Relaxed point defects in NpIr2Si2 (I4/mmm)

Each is one defect in a periodic cell, named by the atoms that it adds and removes. Nearby atoms may have rearranged, and its site needn't be the most stable one. Unless it was free, the lattice is the bulk crystal's, which may come from another functional.

One interstitial H atom (HIr8Np4Si8), relaxed in r2SCAN with the lattice free:
21
Lattice="2.0319 2.0456 5.0693 -8.1504 -0.006 0.0115 -4.0812 -8.1789 0.0047" pbc="T T T"
Np -8.194 -4.148 0.023
Np -3.987 -4.118 0.043
Np -8.118 -0.066 0.014
Np -4.055 -0.07 0.025
Si -6.101 -6.202 1.248
Si -10.16 -6.188 1.256
Si -6.092 -2.083 1.258
Si -2.019 -2.115 1.267
Ir -8.135 -6.161 2.531
Ir -4.05 -6.216 2.505
Ir -6.09 -4.143 2.505
Ir -8.129 -2.102 2.549
Ir -2.016 -0.059 2.533
Ir -2.019 -4.146 2.583
Ir -4.052 -2.101 2.56
Ir -6.089 -0.056 2.565
Si -4.077 -4.23 3.812
Si -8.105 -4.139 3.842
Si -4.046 0.022 3.818
Si 0.017 -0.049 3.827
H -4.063 -2.081 4.284
